Relaxed structures: Immm Ti3B4(001) on Pm-3m PrB6(111)

6 cells of Ti3B4(001) on 2 of PrB6(111), with [100] along [10-1]; the film is strained by +3.8% and −3.6% in the plane and −0.4% along its normal. The learned potential PET-MAD placed the film on the substrate, for up to three pairs of terminations. DFT then relaxed up to 6 Å on each side of the interface, with the rest of the substrate held and the rest of the film rigid, and the same atoms of each slab alone.

The interface (108 B, 10 Pr and 36 Ti atoms), relaxed in r2SCAN+rVV10:
154
Lattice="5.8479 0 0 0 10.1288 0 0 0 38.4" pbc="T T F"
B 0.807 0.465 7.259
B 5.043 0.464 7.265
B 2.927 4.136 7.261
B 2.119 5.528 7.265
B 3.731 5.529 7.259
B 0.003 9.2 7.261
Pr 5.841 3.375 7.672
Pr 2.917 8.44 7.672
B 2.065 1.194 7.998
B 3.784 1.193 7.999
B 2.924 2.679 7.994
B 0.861 6.257 7.999
B 4.989 6.258 7.998
B 0.001 7.743 7.994
B 2.924 0.69 9.48
B 2.056 2.191 9.477
B 3.789 2.19 9.478
B 0 5.754 9.48
B 0.865 7.254 9.478
B 4.98 7.255 9.477
Pr 2.926 5.059 10.035
Pr 0.002 10.124 10.035
B 0.877 2.871 10.453
B 4.968 2.871 10.455
B 5.845 4.393 10.456
B 2.044 7.936 10.455
B 3.801 7.936 10.453
B 2.921 9.458 10.456
B 0.001 2.368 11.896
B 0.873 3.881 11.896
B 4.973 3.882 11.897
B 2.925 7.433 11.896
B 2.049 8.946 11.897
B 3.797 8.946 11.896
Pr 2.924 1.688 12.41
Pr 0 6.753 12.41
B 2.901 6.056 12.848
B 0.011 1.046 12.901
B 2.047 4.515 12.868
B 3.792 4.535 12.868
B 0.89 9.65 12.875
B 4.967 9.661 12.88
B 0.927 0.526 14.345
B 2.946 4.018 14.336
B 2.004 5.542 14.277
B 3.766 5.572 14.272
B 0.016 9.122 14.28
B 4.988 0.525 14.36
Pr 2.88 8.411 14.711
Pr 0.036 3.39 14.864
B 0.805 6.216 15.228
B 4.906 6.286 15.209
B 5.828 7.751 15.196
B 2.115 1.157 15.415
B 3.855 1.173 15.44
B 3.021 2.712 15.426
B 5.709 5.713 16.655
B 0.776 7.267 16.706
B 4.909 7.324 16.684
B 2.049 2.269 16.784
Pr 2.761 5.355 16.932
B 2.846 0.73 17.046
B 3.841 2.166 17.026
Pr 5.755 9.949 16.95
B 3.622 8.161 17.256
B 2.059 8.028 17.4
B 5.696 4.318 17.541
B 0.88 3.032 17.588
B 5.177 2.779 18.235
B 2.668 9.48 18.154
Ti 1.083 1.27 19.327
Ti 3.929 1.132 19.353
Ti 1.022 7.805 19.379
Ti 3.963 7.8 19.363
Ti 0.999 4.398 19.489
Ti 4.001 4.412 19.496
B 2.523 9.535 20.045
B 5.443 9.562 20.038
B 2.497 6.096 20.097
B 5.377 2.732 20.157
B 2.501 2.776 20.211
B 5.414 6.141 20.178
B 1.041 6.14 21.028
B 3.947 6.136 21.036
B 1.044 9.546 20.952
B 3.98 9.532 20.976
B 1.02 2.75 21.062
B 3.95 2.75 21.083
Ti 2.496 1.064 21.89
Ti 5.422 1.068 21.883
Ti 2.491 4.451 21.925
Ti 5.411 4.456 21.928
Ti 2.497 7.846 21.869
Ti 5.429 7.837 21.878
B 1.026 2.753 22.807
B 3.96 2.753 22.817
B 1.04 6.149 22.794
B 3.951 6.154 22.794
B 1.041 9.522 22.752
B 3.962 9.519 22.756
B 2.492 2.757 23.737
B 5.419 2.758 23.746
B 2.496 6.15 23.733
B 5.419 6.149 23.721
B 2.498 9.517 23.697
B 5.423 9.517 23.692
Ti 1.034 1.077 24.407
Ti 3.958 1.077 24.407
Ti 1.034 4.453 24.407
Ti 3.958 4.453 24.407
Ti 1.034 7.829 24.407
Ti 3.958 7.829 24.407
Ti 2.496 2.765 26.208
Ti 5.42 2.765 26.208
Ti 2.496 6.141 26.208
Ti 5.42 6.141 26.208
Ti 2.496 9.517 26.208
Ti 5.42 9.517 26.208
B 1.033 1.078 26.895
B 3.957 1.078 26.895
B 1.033 4.454 26.895
B 3.957 4.454 26.895
B 1.033 7.83 26.895
B 3.957 7.83 26.895
B 2.495 1.077 27.817
B 5.419 1.077 27.817
B 2.495 4.454 27.817
B 5.419 4.454 27.817
B 2.495 7.83 27.817
B 5.419 7.83 27.817
Ti 1.033 2.765 28.712
Ti 3.957 2.765 28.712
Ti 1.033 6.141 28.712
Ti 3.957 6.141 28.712
Ti 1.033 9.518 28.712
Ti 3.957 9.518 28.712
B 2.495 1.077 29.577
B 5.419 1.077 29.577
B 2.495 4.454 29.577
B 5.419 4.454 29.577
B 2.495 7.83 29.577
B 5.419 7.83 29.577
B 1.033 1.078 30.504
B 3.957 1.078 30.504
B 1.033 4.454 30.504
B 3.957 4.454 30.504
B 1.033 7.83 30.504
B 3.957 7.83 30.504
Ti 2.495 2.768 31.152
Ti 5.419 2.768 31.152
Ti 2.495 6.144 31.152
Ti 5.419 6.144 31.152
Ti 2.495 9.521 31.152
Ti 5.419 9.521 31.152

The strained slab of Immm Ti3B4(001) alone (48 B and 36 Ti atoms), relaxed in r2SCAN+rVV10:
84
Lattice="5.8479 0 0 0 10.1288 0 0 0 25.6" pbc="T T F"
Ti 1.021 1.097 6.954
Ti 3.945 1.097 6.954
Ti 1.021 4.474 6.954
Ti 3.945 4.474 6.954
Ti 1.021 7.85 6.954
Ti 3.945 7.85 6.954
B 2.483 2.785 7.614
B 5.407 2.785 7.614
B 2.483 6.161 7.614
B 5.407 6.161 7.614
B 2.483 9.537 7.614
B 5.407 9.537 7.614
B 1.021 2.785 8.523
B 3.945 2.785 8.523
B 1.021 6.162 8.523
B 3.945 6.162 8.523
B 1.021 9.538 8.523
B 3.945 9.538 8.523
Ti 2.483 1.097 9.392
Ti 5.407 1.097 9.392
Ti 2.483 4.473 9.392
Ti 5.407 4.473 9.392
Ti 2.483 7.849 9.392
Ti 5.407 7.849 9.392
B 1.021 2.785 10.291
B 3.945 2.785 10.291
B 1.021 6.162 10.291
B 3.945 6.162 10.291
B 1.021 9.538 10.291
B 3.945 9.538 10.291
B 2.483 2.785 11.222
B 5.407 2.785 11.223
B 2.483 6.161 11.223
B 5.407 6.161 11.222
B 2.483 9.538 11.223
B 5.407 9.538 11.223
Ti 1.021 1.097 11.9
Ti 3.945 1.097 11.9
Ti 1.021 4.473 11.9
Ti 3.945 4.473 11.9
Ti 1.021 7.849 11.9
Ti 3.945 7.849 11.9
Ti 2.483 2.785 13.7
Ti 5.407 2.785 13.7
Ti 2.483 6.161 13.7
Ti 5.407 6.161 13.7
Ti 2.483 9.537 13.7
Ti 5.407 9.537 13.7
B 1.02 1.098 14.387
B 3.944 1.098 14.387
B 1.02 4.474 14.387
B 3.944 4.474 14.387
B 1.02 7.85 14.387
B 3.944 7.85 14.387
B 2.482 1.097 15.31
B 5.406 1.097 15.31
B 2.482 4.474 15.31
B 5.406 4.474 15.31
B 2.482 7.85 15.31
B 5.406 7.85 15.31
Ti 1.02 2.785 16.205
Ti 3.943 2.785 16.205
Ti 1.02 6.161 16.205
Ti 3.943 6.161 16.205
Ti 1.02 9.538 16.205
Ti 3.943 9.538 16.205
B 2.482 1.097 17.07
B 5.406 1.097 17.07
B 2.482 4.473 17.07
B 5.406 4.473 17.07
B 2.482 7.85 17.07
B 5.406 7.85 17.07
B 1.02 1.098 17.997
B 3.944 1.098 17.997
B 1.02 4.474 17.997
B 3.944 4.474 17.997
B 1.02 7.85 17.997
B 3.944 7.85 17.997
Ti 2.482 2.788 18.644
Ti 5.406 2.788 18.644
Ti 2.482 6.164 18.644
Ti 5.406 6.164 18.644
Ti 2.482 9.541 18.644
Ti 5.406 9.541 18.644
